Relaxed structures from a DFT study of N on P's site next to a vacancy of P in GaP (F-43m)

They can include metastable forms and reference structures, such as a clean host or a free molecule. Learned potentials proposed many of the starting structures, and made any amorphous part.

A periodic cell (Ga128NP126, charge +1), relaxed in HSE06:
255
Lattice="-10.93 10.93 10.93 10.93 -10.93 10.93 10.93 10.93 -10.93" pbc="T T T"
Ga 10.929 10.928 -10.93
Ga 8.204 10.924 -8.199
P 9.568 9.553 -6.829
P 6.837 12.293 -6.833
Ga 8.196 8.195 -5.457
Ga 13.662 8.176 -5.476
Ga 5.469 10.927 -5.468
Ga 10.931 10.924 -5.463
Ga 5.461 5.492 -5.437
P 15.028 6.763 -4.158
P 6.825 4.11 -4.088
P 9.565 6.827 -4.098
P 4.106 6.881 -4.051
P 6.829 9.573 -4.085
P 12.3 9.551 -4.105
P 4.102 12.297 -4.102
P 9.562 12.294 -4.091
Ga 13.66 5.414 -2.783
Ga 5.493 13.647 -2.752
Ga 5.461 2.737 -2.726
Ga 10.928 2.742 -2.731
Ga 2.734 5.497 -2.71
Ga 8.19 5.479 -2.724
Ga 10.931 8.193 -2.733
Ga 5.458 8.277 -2.656
Ga 2.762 10.921 -2.723
Ga 8.19 10.931 -2.714
P 12.291 1.366 -1.368
P 4.096 4.109 -1.359
P 9.559 4.107 -1.366
P 15.019 4.087 -1.376
P 12.3 6.8 -1.398
P 6.823 6.854 -1.352
P 9.565 9.567 -1.363
P 4.136 15.042 -1.388
P 1.381 6.886 -1.327
P 6.831 12.32 -1.339
P 1.364 17.729 -1.338
P 4.137 9.716 -1.229
Ga 2.6 13.817 -0.168
Ga 10.93 0.003 0.004
Ga 16.4 0 0
Ga 2.73 2.734 -0.002
Ga 8.196 2.736 0
Ga 13.655 2.729 0.001
Ga 19.118 2.735 -0.015
Ga 0.006 5.478 -0.002
Ga 5.461 5.478 0.005
Ga 10.921 5.475 -0.002
Ga 16.389 5.457 -0.009
Ga 8.172 8.236 0.006
Ga 13.662 8.178 -0.021
Ga 2.767 8.272 0.041
Ga -0.005 16.346 0.029
Ga 2.733 19.119 0.007
Ga 5.416 11.229 0.244
P 6.816 14.979 1.346
P 4.101 1.365 1.36
P 9.558 1.366 1.369
P 15.028 1.364 1.367
P 20.487 1.367 1.357
P 1.364 4.103 1.364
P 6.827 4.107 1.366
P 12.288 4.102 1.365
P 4.089 6.849 1.377
P 15.027 6.824 1.36
P 9.548 6.854 1.363
P 1.349 9.647 1.424
P 6.801 9.632 1.376
P 12.303 9.553 1.354
P -1.337 12.293 1.438
P -1.354 17.738 1.379
P 4.097 17.744 1.367
P 1.365 20.487 1.367
P 1.371 14.927 1.457
Ga 5.397 13.385 2.432
Ga 2.735 -0.004 2.73
Ga 8.196 -0.006 2.735
Ga 13.664 -0.007 2.733
Ga -0.002 2.73 2.727
Ga 5.464 2.734 2.728
Ga 10.921 2.738 2.732
Ga 16.399 2.729 2.731
Ga -2.734 5.466 2.733
Ga 2.727 5.468 2.734
Ga 8.179 5.491 2.729
Ga 13.663 5.46 2.73
Ga -0.028 8.2 2.75
Ga 10.938 8.195 2.729
Ga 5.432 8.253 2.71
Ga -2.699 16.348 2.742
Ga 2.764 16.351 2.736
Ga 0.014 19.112 2.739
Ga 8.221 10.916 2.752
Ga 0.133 13.454 2.926
Ga 2.301 10.898 3.171
P 4.06 14.799 3.949
P 6.799 12.279 4.043
P 12.296 -4.098 4.105
P 4.097 -1.376 4.096
P 9.551 -1.384 4.104
P 15.037 -1.375 4.099
P 1.366 1.364 4.097
P 6.828 1.364 4.097
P 12.291 1.364 4.097
P -1.364 4.1 4.095
P 4.099 4.103 4.095
P 9.549 4.112 4.094
P 15.037 4.101 4.098
P 1.363 6.842 4.098
P 12.299 6.826 4.098
P -4.08 6.853 4.099
P 6.8 6.874 4.092
P -1.329 9.624 4.107
P 4.045 9.64 4.115
P 9.585 9.555 4.108
P -4.105 12.298 4.106
N 1.309 12.269 4.144
P -1.308 14.961 4.109
P -4.075 17.739 4.104
P 1.378 17.724 4.09
Ga 2.563 13.478 5.286
Ga 0.09 11.087 5.372
Ga 8.174 13.65 5.426
Ga 5.413 16.259 5.38
Ga 8.175 -2.765 5.459
Ga 13.666 -2.73 5.472
Ga 5.462 -0.006 5.462
Ga 10.928 -0.009 5.465
Ga -2.725 2.728 5.462
Ga 2.739 2.73 5.463
Ga 8.191 2.737 5.46
Ga 13.665 2.73 5.457
Ga -5.452 5.473 5.459
Ga 0 5.464 5.463
Ga 5.462 5.475 5.457
Ga 10.923 5.467 5.459
Ga -2.71 8.228 5.471
Ga 2.715 8.199 5.487
Ga 8.199 8.203 5.464
Ga 13.659 8.197 5.465
Ga 5.471 10.955 5.479
Ga -2.745 13.673 5.474
Ga -0.002 16.381 5.472
P 12.299 -6.813 6.847
P 9.561 -4.103 6.833
P 6.824 -1.382 6.824
P 12.304 -1.361 6.843
P 4.106 1.364 6.834
P 9.556 1.358 6.828
P -4.088 4.105 6.824
P 1.374 4.101 6.824
P 6.828 4.104 6.829
P 12.294 4.095 6.826
P -6.824 6.833 6.829
P -1.36 6.841 6.824
P 4.101 6.84 6.831
P 9.56 6.827 6.835
P -4.099 9.57 6.831
P 1.357 9.625 6.787
P 6.829 9.568 6.827
P 12.298 9.552 6.846
P -6.836 12.299 6.839
P -1.343 12.316 6.805
P 4.029 12.291 6.774
P 9.552 12.297 6.815
P 1.365 14.954 6.758
P 6.815 15.002 6.806
Ga 8.184 -5.477 8.18
Ga 5.454 -2.774 8.162
Ga 10.932 -2.731 8.2
Ga 2.735 -0.009 8.191
Ga 8.186 -0.007 8.196
Ga 0.013 2.73 8.189
Ga 5.473 2.733 8.205
Ga 10.915 2.738 8.183
Ga -2.721 5.469 8.193
Ga 2.732 5.47 8.196
Ga 8.194 5.464 8.2
Ga 13.65 5.477 8.18
Ga -5.462 8.199 8.201
Ga -0.005 8.231 8.171
Ga 5.467 8.204 8.201
Ga 10.927 8.182 8.212
Ga -8.198 10.928 8.205
Ga -2.714 10.927 8.179
Ga 2.734 10.929 8.2
Ga 8.197 10.932 8.195
Ga 5.423 13.655 8.159
P 4.102 -1.39 9.541
P -1.337 4.114 9.547
P 1.37 6.859 9.543
P 6.81 12.299 9.54
P 12.289 -9.562 9.561
P 9.562 -6.823 9.558
P 6.825 -4.111 9.551
P 9.559 -1.366 9.565
P 12.285 1.337 9.563
P 1.373 1.362 9.559
P 6.846 1.364 9.583
P 4.101 4.102 9.563
P 9.56 4.084 9.573
P -4.092 6.83 9.56
P 6.832 6.829 9.566
P -6.831 9.558 9.569
P -1.365 9.569 9.563
P 4.1 9.567 9.565
P 9.562 9.559 9.566
P -4.086 12.297 9.552
Ga 8.184 -2.736 10.922
Ga 0.005 0.002 10.931
Ga 5.457 -0.01 10.92
Ga 2.733 2.733 10.927
Ga -2.698 2.755 10.905
Ga -5.439 5.469 10.944
Ga 0.012 5.483 10.919
Ga 5.466 5.465 10.934
Ga -2.729 8.195 10.93
Ga 2.735 8.201 10.932
Ga 8.205 8.185 10.933
Ga -5.456 10.927 10.926
Ga 10.882 0.012 10.951
Ga 8.214 2.73 10.969
P 6.83 -6.83 12.292
P 9.56 -4.091 12.292
P 6.822 -1.372 12.292
P -1.363 1.366 12.294
P 4.098 1.364 12.294
P 1.371 4.106 12.291
P 6.83 4.094 12.307
P -1.377 6.815 12.295
P 4.101 6.83 12.298
P -4.099 9.556 12.298
P 1.36 9.558 12.299
P 6.838 9.556 12.296
Ga 5.458 -2.737 13.661
Ga 2.731 -0.004 13.659
Ga 8.177 -0.011 13.667
Ga 0.006 2.73 13.656
Ga 5.455 2.734 13.674
Ga -2.752 5.43 13.656
Ga 2.733 5.466 13.667
Ga -5.467 8.184 13.663
Ga -0.009 8.186 13.664
Ga 5.48 8.183 13.665
P 4.097 -1.368 15.03
P 1.372 1.368 15.033
P -1.366 4.09 15.023
P 4.1 4.115 15.047
P -4.133 6.778 15.019
Ga 0.009 -0.002 16.404
Ga 5.456 0.003 16.399
Ga 2.731 2.743 16.405
Ga -0.003 5.462 16.395
Ga -0.008 2.736 19.119

A periodic cell (Ga128NP126, charge -1), relaxed in r2SCAN:
255
Lattice="-10.9039 10.9039 10.9039 10.9039 -10.9039 10.9039 10.9039 10.9039 -10.9039" pbc="T T T"
Ga 8.177 10.904 -8.173
P 6.815 6.816 -6.802
P 9.542 9.535 -6.812
P 6.815 12.266 -6.803
Ga 13.627 8.149 -5.474
Ga 5.438 5.498 -5.407
Ga 8.167 8.187 -5.435
Ga 5.446 10.918 -5.424
Ga 8.171 13.633 -5.43
P 14.995 6.728 -4.176
P 6.791 4.108 -4.064
P 9.537 6.82 -4.084
P 6.814 9.56 -4.061
P 6.801 14.984 -4.052
P 4.098 6.889 -4.016
P 4.087 12.269 -4.047
P 4.077 17.649 -4.014
Ga 13.624 5.392 -2.798
Ga 5.44 2.736 -2.705
Ga 2.724 5.494 -2.695
Ga 8.165 5.473 -2.713
Ga 10.914 8.173 -2.729
Ga 8.196 10.912 -2.71
Ga 5.438 8.299 -2.604
Ga 2.738 10.917 -2.641
Ga 5.433 13.63 -2.643
Ga 2.74 16.232 -2.595
P 1.361 1.363 -1.358
P 9.542 4.093 -1.373
P 14.977 4.064 -1.391
P 12.28 6.777 -1.402
P 9.564 9.541 -1.361
P 4.083 4.109 -1.344
P 6.813 6.845 -1.34
P 1.376 6.874 -1.325
P 1.33 12.237 -1.293
P 6.869 12.29 -1.346
P 1.356 17.672 -1.322
P 4.157 9.744 -1.161
P 4.009 14.788 -1.147
Ga 2.72 2.734 0.007
Ga 8.179 2.733 -0.004
Ga 13.618 2.714 -0.012
Ga 19.066 2.727 -0.022
Ga 10.909 5.448 -0.007
Ga 16.337 5.426 -0.018
Ga 5.444 5.485 0.019
Ga 13.635 8.149 -0.024
Ga 8.187 8.201 0.012
Ga 2.735 8.292 0.05
Ga -0.025 16.316 0.046
Ga 5.437 16.279 0.001
Ga 2.727 19.054 0.014
Ga 5.532 11.278 0.348
Ga 2.611 13.259 0.457
P 12.266 -1.356 1.361
P 17.711 -1.354 1.362
P 4.097 1.363 1.354
P 9.539 1.363 1.363
P 14.987 1.363 1.362
P 20.433 1.366 1.354
P 1.354 4.101 1.363
P 6.817 4.103 1.361
P 12.266 4.081 1.363
P 17.707 4.08 1.358
P 9.555 6.819 1.363
P 14.991 6.795 1.359
P 4.08 6.86 1.37
P 1.31 9.604 1.411
P 6.853 9.577 1.379
P -1.336 12.262 1.423
P 4.088 17.679 1.361
P 1.357 20.435 1.36
P 1.285 14.942 1.455
Ga 5.507 13.251 2.327
Ga 2.422 11.414 2.604
Ga 10.906 -2.723 2.729
Ga 16.355 -2.718 2.734
Ga 2.728 -0.006 2.713
Ga 8.18 -0.007 2.728
Ga 13.626 0.003 2.734
Ga -0.011 2.732 2.723
Ga 5.456 2.733 2.72
Ga 10.896 2.729 2.733
Ga 16.352 2.719 2.733
Ga 13.637 5.431 2.734
Ga 2.721 5.48 2.717
Ga 8.163 5.484 2.729
Ga -0.029 8.195 2.713
Ga 10.934 8.158 2.733
Ga 5.402 8.293 2.714
Ga -2.726 16.336 2.737
Ga 2.736 16.28 2.715
Ga 0.004 19.062 2.73
Ga 8.242 10.873 2.756
Ga 0.075 13.514 2.931
P 3.968 9.778 3.916
P 4.085 14.718 3.864
P 6.838 12.241 4.046
P 12.275 -4.074 4.104
P 4.086 -1.379 4.072
P 9.534 -1.375 4.1
P 14.993 -1.354 4.105
P 1.368 1.365 4.077
P 6.815 1.363 4.086
P 12.26 1.364 4.103
P -1.371 4.093 4.096
P 4.092 4.106 4.073
P 9.53 4.103 4.095
P 15.001 4.082 4.108
P -4.079 6.828 4.104
P 1.357 6.847 4.07
P 12.282 6.789 4.108
P 6.781 6.875 4.068
P 9.595 9.518 4.11
P -1.326 9.608 4.081
N 1.261 12.329 4.079
P -1.377 14.964 4.122
P 1.371 17.68 4.076
Ga 0.147 11.111 5.248
Ga 2.539 13.454 5.202
Ga 2.733 8.301 5.343
Ga 5.395 16.185 5.316
Ga 8.152 -2.763 5.438
Ga 0.008 -0.002 5.445
Ga 5.443 -0.009 5.434
Ga 2.739 2.734 5.435
Ga 0.009 5.472 5.437
Ga 5.448 5.486 5.433
Ga -2.696 8.223 5.446
Ga 8.179 8.181 5.45
Ga 5.424 10.908 5.384
Ga 8.18 13.612 5.414
Ga 10.91 -5.452 5.453
Ga 13.629 -2.706 5.483
Ga 10.902 -0.004 5.476
Ga 8.175 2.73 5.458
Ga 13.634 2.715 5.481
Ga 10.91 5.437 5.478
Ga -5.442 5.452 5.48
Ga 13.638 8.13 5.501
Ga -5.462 10.899 5.461
Ga -2.762 13.642 5.479
Ga -0.017 16.35 5.455
P 4.074 6.886 6.746
P 1.355 9.635 6.716
P 4.015 12.267 6.71
P 1.362 14.922 6.719
P 12.277 -6.794 6.834
P 9.535 -4.097 6.811
P 1.374 -1.376 6.801
P 6.794 -1.384 6.793
P -1.346 1.366 6.815
P 4.096 1.364 6.807
P 9.532 1.361 6.833
P 1.381 4.105 6.791
P 6.803 4.105 6.804
P -1.358 6.832 6.801
P 9.536 6.809 6.822
P -4.095 9.535 6.82
P 12.279 9.519 6.844
P 6.798 9.558 6.779
P -6.818 12.268 6.831
P -1.332 12.274 6.752
P 6.8 14.96 6.771
P 12.277 -1.345 6.858
P 12.266 4.065 6.853
Ga 8.157 -5.472 8.149
Ga 5.433 -2.784 8.123
Ga 2.736 5.5 8.132
Ga 0.01 8.239 8.111
Ga -2.699 10.907 8.14
Ga 2.727 10.915 8.139
Ga -0.008 13.634 8.146
Ga 5.4 13.61 8.105
Ga 10.904 -8.174 8.176
Ga 10.893 -2.725 8.184
Ga 2.734 -0.009 8.164
Ga 8.146 -0.012 8.166
Ga 0.032 2.735 8.158
Ga 5.457 2.735 8.178
Ga 10.904 2.71 8.225
Ga 8.169 5.449 8.184
Ga -2.717 5.461 8.173
Ga 10.909 8.148 8.202
Ga -5.449 8.154 8.19
Ga 5.448 8.195 8.15
Ga -8.172 10.895 8.197
Ga 8.169 10.903 8.156
P 9.537 -6.807 9.531
P 6.79 -4.119 9.519
P 4.092 -1.395 9.509
P 9.483 -1.389 9.525
P 1.381 1.362 9.531
P -1.305 4.12 9.511
P 4.085 4.116 9.517
P 6.802 6.827 9.53
P 1.376 6.868 9.495
P -1.363 9.542 9.525
P 9.532 9.536 9.535
P 4.087 9.559 9.52
P -4.072 12.266 9.525
P 1.354 12.266 9.519
P 6.79 12.272 9.502
P 6.818 1.365 9.555
P 9.521 4.083 9.556
P -4.101 6.783 9.553
P -6.811 9.524 9.554
Ga 10.902 -5.429 10.901
Ga 8.138 -2.75 10.894
Ga 0.022 0.001 10.906
Ga 5.442 -0.014 10.89
Ga 10.832 -0.05 10.897
Ga 2.734 2.739 10.892
Ga 8.195 2.717 10.948
Ga -2.655 2.761 10.866
Ga 0.033 5.489 10.878
Ga 5.449 5.462 10.899
Ga -2.727 8.162 10.893
Ga 2.733 8.2 10.891
Ga 8.166 8.18 10.904
Ga -5.437 10.898 10.897
Ga -0.003 10.907 10.894
Ga 5.448 10.913 10.892
Ga 10.896 10.899 10.902
P -4.048 4.056 12.241
P 9.515 -4.09 12.264
P 1.382 -1.383 12.258
P 6.794 -1.373 12.266
P -1.336 1.363 12.264
P 4.086 1.361 12.265
P 1.378 4.11 12.257
P 6.801 4.09 12.273
P -1.351 6.813 12.26
P 4.088 6.83 12.264
P 9.52 6.813 12.277
P -4.084 9.529 12.266
Ga 8.164 -5.456 13.632
Ga 5.443 -2.74 13.637
Ga 2.733 -0.017 13.638
Ga 8.159 -0.002 13.624
Ga 0.022 2.727 13.62
Ga 5.44 2.733 13.645
Ga -2.717 5.426 13.614
Ga 2.731 5.468 13.637
Ga -5.457 8.149 13.613
P 4.081 -1.392 15.019
P 1.38 1.364 15
P 6.797 1.362 15.002
P -1.342 4.085 14.987
P 4.09 4.116 15.018
P -4.115 6.757 14.97
Ga 0.029 -0.01 16.374
Ga 2.73 2.738 16.372
P -1.355 1.361 17.708

A periodic cell (Ga128NP126, charge -1), relaxed in HSE06:
255
Lattice="-10.93 10.93 10.93 10.93 -10.93 10.93 10.93 10.93 -10.93" pbc="T T T"
P 9.565 12.016 -9.336
Ga 11.239 8.714 -8.074
Ga 8.134 10.55 -7.799
P 12.346 6.895 -6.882
Ga 11.056 10.561 -5.926
Ga 8.108 8.573 -5.815
Ga 10.916 5.581 -5.516
Ga 8.21 13.584 -5.467
Ga 5.462 16.379 -5.455
P 9.49 7.037 -4.305
P 9.643 12.088 -4.321
P 6.83 4.13 -4.122
P 12.279 4.16 -4.138
P 6.772 9.587 -4.116
P 6.841 14.996 -4.112
Ga 8.208 5.588 -2.857
Ga 10.928 2.775 -2.765
Ga 10.912 8.211 -2.82
Ga 8.214 10.93 -2.819
Ga 16.413 2.713 -2.703
Ga 5.474 2.754 -2.747
Ga 13.67 5.466 -2.74
Ga 5.442 8.206 -2.749
Ga 5.452 13.672 -2.728
Ga 2.719 16.458 -2.665
P 12.282 1.388 -1.387
P 4.099 4.104 -1.372
P 15.031 4.091 -1.363
P 9.55 4.174 -1.441
P 1.351 6.818 -1.352
P 6.828 6.85 -1.395
P 12.282 6.851 -1.411
P 4.077 9.567 -1.367
P 9.561 9.567 -1.41
P 6.842 12.287 -1.405
P 4.09 15.046 -1.353
P 1.363 1.293 -1.269
P 17.773 1.334 -1.322
P 1.345 12.313 -1.343
P 1.371 17.858 -1.266
Ga 16.389 -0.018 0.037
Ga 2.746 2.726 -0.004
Ga 13.653 2.733 -0.002
Ga 8.208 2.78 -0.047
Ga 0 5.435 0.022
Ga 16.418 5.427 0.014
Ga 5.472 5.475 -0.018
Ga 10.927 5.486 -0.033
Ga 2.72 8.196 0.006
Ga 8.199 8.212 -0.029
Ga 13.661 8.193 -0.026
Ga -0.016 10.939 0.016
Ga 5.469 10.934 -0.023
Ga 10.923 10.919 -0.03
Ga 2.72 13.684 0.015
Ga 8.184 13.663 -0.029
Ga 19.183 2.558 0.138
Ga -0.011 16.522 0.111
Ga 0.187 -0.179 0.255
P 4.109 1.336 1.332
P 9.559 1.394 1.34
P 9.559 6.841 1.349
P 9.552 12.289 1.346
P 17.733 -1.393 1.407
N 1.466 -1.302 1.375
P 15.004 1.363 1.372
P 17.784 4.04 1.388
P 1.354 4.059 1.378
P 6.827 4.1 1.353
P 12.284 4.114 1.351
P -1.367 6.815 1.383
P 4.094 6.825 1.362
P 15.032 6.819 1.354
P 1.358 9.566 1.378
P 6.828 9.564 1.353
P -1.372 12.314 1.382
P 4.104 12.301 1.358
P 1.369 15.063 1.384
P -1.245 18.004 1.542
Ga 2.651 -0.119 2.523
Ga 5.479 -2.734 2.737
Ga 8.206 0.007 2.716
Ga 13.637 0.001 2.742
Ga -0.015 2.655 2.743
Ga 5.461 2.712 2.721
Ga 10.921 2.749 2.725
Ga 16.382 2.707 2.748
Ga -2.732 5.435 2.748
Ga 2.725 5.445 2.727
Ga 8.194 5.473 2.723
Ga 13.657 5.468 2.729
Ga -0.006 8.192 2.745
Ga 5.462 8.198 2.727
Ga 10.93 8.201 2.723
Ga -2.74 10.938 2.738
Ga 2.74 10.937 2.735
Ga 8.198 10.923 2.725
Ga 0.002 13.691 2.741
Ga 5.476 13.659 2.73
Ga 2.759 16.413 2.744
Ga -2.684 16.513 2.743
P 4.066 -1.371 4.036
P 1.446 1.318 4.003
P 17.718 -4.063 4.082
P 9.563 -1.368 4.099
P 14.998 -1.366 4.101
P 17.716 1.333 4.124
P 6.842 1.367 4.092
P 12.277 1.387 4.108
P -1.368 4.058 4.1
P 4.118 4.098 4.087
P 9.561 4.114 4.101
P 15.013 4.098 4.105
P 1.369 6.821 4.101
P 6.836 6.841 4.099
P 12.294 6.839 4.1
P -1.378 9.564 4.107
P 4.108 9.567 4.107
P 9.567 9.564 4.099
P 1.372 12.309 4.098
P 6.84 12.288 4.103
P 4.121 15.028 4.101
P -1.361 15.075 4.09
Ga 5.444 -0.009 5.419
Ga 2.756 2.695 5.418
Ga -0.004 5.437 5.45
Ga -2.728 13.696 5.445
Ga 16.381 -5.442 5.452
Ga 2.801 -2.783 5.47
Ga 8.205 -2.746 5.478
Ga 13.637 -2.731 5.462
Ga 10.918 0.014 5.476
Ga 16.32 0.036 5.502
Ga 8.197 2.743 5.469
Ga 13.626 2.771 5.491
Ga 5.474 5.468 5.464
Ga 10.919 5.488 5.478
Ga -2.751 8.191 5.472
Ga 2.737 8.193 5.466
Ga 8.198 8.207 5.477
Ga -5.47 10.937 5.468
Ga 0.002 10.938 5.457
Ga 5.478 10.931 5.487
Ga 10.939 10.918 5.476
Ga 8.213 13.636 5.482
Ga 2.731 13.687 5.468
P 4.154 -4.125 6.846
P 15.001 -4.099 6.829
P 1.398 -1.397 6.76
P 6.825 -1.363 6.816
P 12.274 -1.366 6.84
P 4.116 1.36 6.815
P 1.37 4.052 6.789
P 6.841 4.111 6.842
P -6.835 6.833 6.846
P -1.374 6.815 6.818
P 4.104 6.827 6.837
P -4.12 9.563 6.847
P 1.365 9.564 6.825
P -6.836 12.301 6.841
P -1.364 12.317 6.811
P 4.099 12.305 6.841
P 12.279 -6.87 6.871
P 9.556 -4.131 6.863
P 9.564 1.394 6.855
P 14.967 1.398 6.861
P 12.28 4.153 6.877
P 9.562 6.85 6.853
P 6.854 9.57 6.87
P 9.576 12.271 6.86
P 6.853 14.999 6.853
Ga 2.729 -0.016 8.15
Ga -0.018 2.606 8.063
Ga 13.648 -5.47 8.2
Ga 5.493 -2.744 8.208
Ga 10.919 -2.741 8.211
Ga 8.189 0.009 8.197
Ga 13.626 0.009 8.217
Ga 5.471 2.73 8.191
Ga 10.916 2.782 8.243
Ga -2.739 5.441 8.184
Ga 2.724 5.435 8.173
Ga 8.198 5.483 8.225
Ga -5.496 8.201 8.236
Ga -0.01 8.189 8.177
Ga 5.471 8.197 8.219
Ga 10.926 8.21 8.237
Ga -8.192 10.934 8.23
Ga -2.724 10.94 8.176
Ga 2.728 10.934 8.198
Ga 10.932 -8.258 8.271
Ga 8.213 -5.524 8.253
Ga 8.247 10.909 8.271
P 4.105 -1.367 9.545
P 1.364 1.343 9.524
P -1.357 4.028 9.486
P 1.35 6.809 9.534
P -1.366 9.565 9.547
P -4.079 12.315 9.537
P 6.848 -4.12 9.585
P 9.553 -1.364 9.571
P 6.84 1.383 9.574
P 4.1 4.093 9.555
P 9.576 4.172 9.634
P -4.096 6.826 9.558
P 6.846 6.849 9.6
P -6.868 9.57 9.627
P 4.087 9.562 9.573
P 9.557 -6.92 9.652
P 9.636 9.565 9.67
Ga 8.203 -2.742 10.947
Ga 5.464 0.004 10.924
Ga 2.723 2.718 10.903
Ga 8.198 2.768 10.949
Ga -0.012 5.417 10.879
Ga -5.5 5.511 10.935
Ga 5.461 5.469 10.931
Ga -2.726 8.193 10.92
Ga 2.699 8.188 10.911
Ga -5.433 10.942 10.902
Ga -0.008 10.942 10.913
Ga 8.224 8.203 10.999
Ga -8.352 8.409 11.137
P 1.37 -1.365 12.281
P 6.828 -1.366 12.298
P 4.106 1.381 12.289
P -4.113 4.113 12.28
P 1.348 4.073 12.276
P 6.863 4.16 12.318
P -1.362 6.803 12.268
P 4.041 6.808 12.274
P -6.873 6.901 12.302
P -4.085 9.563 12.286
P 1.345 9.565 12.288
Ga 5.398 8.167 13.631
Ga 5.459 -2.739 13.66
Ga 2.737 0.004 13.654
Ga -0.011 2.712 13.653
Ga 5.476 2.766 13.659
Ga 2.698 5.445 13.654
Ga -2.728 5.452 13.655
Ga -0.011 8.181 13.653
P 6.822 -4.111 15.029
P 4.098 -1.365 15.028
P 1.363 1.359 15.028
P 6.826 1.381 15.03
P -1.368 4.079 15.032
P 4.081 4.103 15.028
P -4.081 6.822 15.029
P 1.343 6.812 15.037
Ga 2.731 -2.728 16.405
Ga 2.724 2.728 16.402
Ga -5.428 5.441 16.404
Ga -0.009 5.436 16.419
P 1.372 -1.367 17.783
